Relaxed structures: Y3PdZn3Ge2

One point defect at a time was put into Y3PdZn3Ge2: Zn-on-Ge antisite; Y vacancy. The perfect cell has 54 atoms. Its lattice was held, and the atoms relaxed.

Y3PdZn3Ge2 (P31m), relaxed in r2SCAN:
{"group": "P31m", "cell": {"a": 6.941, "c": 4.22}, "sites": [["Ge", "2b", "1/3", "2/3", 0.4997], ["Pd", "1a", 0, 0, 0.0006], ["Y", "3c", 0, 0.4139, 0.9997], ["Zn", "3c", 0, 0.765, 0.5003]]}

Y3PdZn3Ge2 (P31m), relaxed in PBEsol:
{"group": "P31m", "cell": {"a": 6.839, "c": 4.214}, "sites": [["Ge", "2b", "1/3", "2/3", 0.4999], ["Pd", "1a", 0, 0, 0.0001], ["Y", "3c", 0, 0.4146, 0.9999], ["Zn", "3c", 0, 0.7649, 0.5002]]}

Y3PdZn3Ge2 (P31m), relaxed in r2SCAN+rVV10:
{"group": "P31m", "cell": {"a": 6.905, "c": 4.213}, "sites": [["Ge", "2b", "1/3", "2/3", 0.4998], ["Pd", "1a", 0, 0, 0.0005], ["Y", "3c", 0, 0.4139, 0.9997], ["Zn", "3c", 0, 0.7651, 0.5003]]}

A neutral Zn-on-Ge antisite in Y3PdZn3Ge2 (P31m), 54-atom cell, relaxed in r2SCAN:
{"group": "R3", "cell": {"a": 12.022, "c": 25.32}, "sites": [["Ge", "3a", 0, 0, 0.0834], ["Ge", "3a", 0, 0, 0.2499], ["Ge", "3a", 0, 0, 0.4166], ["Ge", "3a", 0, 0, 0.7499], ["Ge", "3a", 0, 0, 0.9167], ["Ge", "9b", 0.0002, 0.3338, 0.75], ["Ge", "9b", 0.0003, 0.3319, 0.25], ["Pd", "9b", 0.0001, 0.6676, 0.8332], ["Pd", "9b", 0.0001, 0.6674, 0.0001], ["Y", "9b", 0.057, 0.195, 0.5001], ["Y", "9b", 0.0572, 0.1952, 0.8333], ["Y", "9b", 0.0573, 0.1953, 0.9997], ["Y", "9b", 0.0573, 0.1954, 0.6667], ["Y", "9b", 0.0576, 0.1952, 0.3332], ["Y", "9b", 0.0579, 0.1956, 0.167], ["Zn", "3a", 0, 0, 0.5833], ["Zn", "9b", 0.1558, 0.7437, 0.9166], ["Zn", "9b", 0.1562, 0.7444, 0.0834], ["Zn", "9b", 0.1568, 0.7453, 0.4167], ["Zn", "9b", 0.1572, 0.7449, 0.75], ["Zn", "9b", 0.1572, 0.7454, 0.5834], ["Zn", "9b", 0.1587, 0.7409, 0.2501]]}

A neutral Zn-on-Ge antisite in Y3PdZn3Ge2 (P31m), 54-atom cell, relaxed in PBEsol:
{"group": "R3", "cell": {"a": 11.845, "c": 25.285}, "sites": [["Ge", "3a", 0, 0, 0.0834], ["Ge", "3a", 0, 0, 0.25], ["Ge", "3a", 0, 0, 0.417], ["Ge", "3a", 0, 0, 0.7496], ["Ge", "3a", 0, 0, 0.9166], ["Ge", "9b", 0.0001, 0.3337, 0.75], ["Ge", "9b", 0.0003, 0.3321, 0.25], ["Pd", "9b", 0, 0.6671, 0.0001], ["Pd", "9b", 0.0001, 0.6674, 0.8332], ["Y", "9b", 0.0567, 0.1956, 0.5], ["Y", "9b", 0.0568, 0.1949, 0.8333], ["Y", "9b", 0.0569, 0.1948, 0.3333], ["Y", "9b", 0.0569, 0.1958, 0.6668], ["Y", "9b", 0.057, 0.195, 0.9997], ["Y", "9b", 0.0572, 0.1951, 0.167], ["Zn", "3a", 0, 0, 0.5834], ["Zn", "9b", 0.1561, 0.7441, 0.9165], ["Zn", "9b", 0.1563, 0.7445, 0.0833], ["Zn", "9b", 0.1569, 0.7452, 0.4166], ["Zn", "9b", 0.1571, 0.7449, 0.75], ["Zn", "9b", 0.1573, 0.7453, 0.5834], ["Zn", "9b", 0.1581, 0.7416, 0.25]]}

A neutral Zn-on-Ge antisite in Y3PdZn3Ge2 (P31m), 54-atom cell, relaxed in r2SCAN+rVV10:
{"group": "R3", "cell": {"a": 11.96, "c": 25.277}, "sites": [["Ge", "3a", 0, 0, 0.0833], ["Ge", "3a", 0, 0, 0.4165], ["Ge", "3a", 0, 0, 0.5833], ["Ge", "3a", 0, 0, 0.7501], ["Ge", "3a", 0, 0, 0.9166], ["Ge", "9b", 0.0001, 0.3338, 0.4167], ["Ge", "9b", 0.0004, 0.332, 0.9167], ["Pd", "9b", 0.0001, 0.6675, 0.4999], ["Pd", "9b", 0.0006, 0.6667, 0.3335], ["Y", "9b", 0.0569, 0.1951, 0.1667], ["Y", "9b", 0.0571, 0.1954, 0.3334], ["Y", "9b", 0.0572, 0.1951, 0.4999], ["Y", "9b", 0.0572, 0.1952, 0.6663], ["Y", "9b", 0.0574, 0.1951, 0.9999], ["Y", "9b", 0.0577, 0.1955, 0.8336], ["Zn", "3a", 0, 0, 0.25], ["Zn", "9b", 0.1559, 0.7439, 0.5832], ["Zn", "9b", 0.1561, 0.7444, 0.7501], ["Zn", "9b", 0.1569, 0.7454, 0.0834], ["Zn", "9b", 0.1572, 0.7449, 0.4166], ["Zn", "9b", 0.1573, 0.7454, 0.2501], ["Zn", "9b", 0.1585, 0.7411, 0.9168]]}

A neutral Y vacancy in Y3PdZn3Ge2 (P31m), 54-atom cell, relaxed in r2SCAN:
53
Lattice="6.9411 0 8.4398 -3.4705 6.0112 8.4398 -3.4705 -6.0112 8.4398" pbc="T T T"
Y -1.434 -2.502 4.218
Pd -0.012 0 4.2
Y 2.867 0 4.22
Y -1.434 2.502 4.218
Zn 0.797 -1.416 6.328
Zn -1.635 0 6.32
Zn 0.797 1.416 6.328
Y -1.422 -2.581 8.441
Pd -0.06 0 8.448
Y 2.809 0 8.449
Y -1.422 2.581 8.441
Zn -2.617 -4.622 10.53
Ge 0 -4.03 10.54
Ge -3.473 -2.008 10.537
Ge 3.464 -2.003 10.539
Zn 0.798 -1.43 10.54
Zn 5.316 0 10.543
Zn 0.798 1.43 10.54
Ge -3.473 2.008 10.537
Ge 3.464 2.003 10.539
Ge 0 4.03 10.54
Zn -2.617 4.622 10.53
Zn -1.643 0 10.57
Y 2.02 -3.529 12.66
Y -1.439 -2.503 12.664
Y -4.053 0 12.661
Pd 0.002 0 12.654
Y 2.881 0 12.659
Y -1.439 2.503 12.664
Y 2.02 3.529 12.66
Ge -0.008 -4.013 14.793
Ge -3.472 -1.987 14.781
Ge 3.47 -2.004 14.773
Zn 0.827 -1.408 14.763
Zn -1.653 0 14.791
Zn 0.827 1.408 14.763
Ge -3.472 1.987 14.781
Ge 3.47 2.004 14.773
Ge -0.008 4.013 14.793
Y 2.02 -3.514 16.882
Y -1.478 -2.407 16.88
Pd -6.913 0 16.865
Pd 0.072 0 16.88
Y 2.946 0 16.876
Y -1.478 2.407 16.88
Y 2.02 3.514 16.882
Zn 0.82 -1.407 19.002
Zn -1.642 0 18.985
Zn 0.82 1.407 19.002
Pd 0.02 0 21.126
Zn 0.852 -1.405 23.219
Zn -1.632 0 23.198
Zn 0.852 1.405 23.219

A neutral Y vacancy in Y3PdZn3Ge2 (P31m), 54-atom cell, relaxed in PBEsol:
53
Lattice="6.8386 0 8.4284 -3.4193 5.9224 8.4284 -3.4193 -5.9224 8.4284" pbc="T T T"
Y -1.418 -2.474 4.217
Pd -0.016 0 4.205
Y 2.827 0 4.224
Y -1.418 2.474 4.217
Zn 0.786 -1.403 6.323
Zn -1.617 0 6.314
Zn 0.786 1.403 6.323
Y -1.405 -2.545 8.425
Pd -0.06 0 8.428
Y 2.775 0 8.435
Y -1.405 2.545 8.425
Zn -2.588 -4.548 10.531
Ge -0.006 -3.985 10.516
Ge -3.419 -1.984 10.523
Ge 3.41 -1.974 10.525
Zn 0.784 -1.411 10.518
Zn -1.613 0 10.548
Zn 5.234 0 10.53
Zn 0.784 1.411 10.518
Ge -3.419 1.984 10.523
Ge 3.41 1.974 10.525
Ge -0.006 3.985 10.516
Zn -2.588 4.548 10.531
Y 1.985 -3.472 12.639
Y -1.417 -2.467 12.645
Y -3.986 0 12.632
Pd 0.008 0 12.634
Y 2.841 0 12.641
Y -1.417 2.467 12.645
Y 1.985 3.472 12.639
Zn 0.814 -1.39 14.744
Zn 0.814 1.39 14.744
Ge -0.01 -3.95 14.771
Ge 3.416 -1.979 14.753
Ge -3.421 -1.941 14.767
Zn -1.609 0 14.772
Ge -3.421 1.941 14.767
Ge 3.416 1.979 14.753
Ge -0.01 3.95 14.771
Y 1.99 -3.467 16.859
Y -1.454 -2.379 16.858
Pd -6.789 0 16.85
Pd 0.079 0 16.862
Y 2.907 0 16.855
Y -1.454 2.379 16.858
Y 1.99 3.467 16.859
Zn 0.813 -1.392 18.977
Zn -1.61 0 18.96
Zn 0.813 1.392 18.977
Pd 0.018 0 21.088
Zn 0.831 -1.383 23.182
Zn -1.605 0 23.172
Zn 0.831 1.383 23.182

A neutral Y vacancy in Y3PdZn3Ge2 (P31m), 54-atom cell, relaxed in r2SCAN+rVV10:
53
Lattice="6.9054 0 8.4257 -3.4527 5.9802 8.4257 -3.4527 -5.9802 8.4257" pbc="T T T"
Y -1.428 -2.491 4.212
Pd -0.012 0 4.197
Y 2.852 0 4.218
Y -1.428 2.491 4.212
Zn 0.792 -1.411 6.32
Zn -1.627 0 6.314
Zn 0.792 1.411 6.32
Y -1.416 -2.57 8.428
Pd -0.061 0 8.436
Y 2.796 0 8.435
Y -1.416 2.57 8.428
Zn -2.604 -4.598 10.516
Ge -0.001 -4.017 10.52
Ge -3.455 -1.999 10.519
Ge 3.446 -1.994 10.522
Zn 0.795 -1.426 10.52
Zn 5.289 0 10.525
Zn 0.795 1.426 10.52
Ge -3.455 1.999 10.519
Ge 3.446 1.994 10.522
Ge -0.001 4.017 10.52
Zn -2.604 4.598 10.516
Zn -1.637 0 10.551
Y 2.008 -3.509 12.639
Y -1.433 -2.493 12.642
Y -4.03 0 12.636
Pd 0.003 0 12.63
Y 2.871 0 12.636
Y -1.433 2.493 12.642
Y 2.008 3.509 12.639
Ge 3.452 -1.996 14.748
Zn 0.823 -1.402 14.737
Zn 0.823 1.402 14.737
Ge 3.452 1.996 14.748
Ge -0.009 -3.991 14.769
Ge -3.456 -1.969 14.759
Zn -1.643 0 14.764
Ge -3.456 1.969 14.759
Ge -0.009 3.991 14.769
Pd -6.867 0 16.837
Pd 0.077 0 16.849
Y 2.933 0 16.848
Y 2.009 -3.496 16.853
Y -1.47 -2.394 16.851
Y -1.47 2.394 16.851
Y 2.009 3.496 16.853
Zn 0.816 -1.4 18.971
Zn -1.633 0 18.954
Zn 0.816 1.4 18.971
Pd 0.019 0 21.09
Zn 0.847 -1.398 23.177
Zn -1.625 0 23.16
Zn 0.847 1.398 23.177
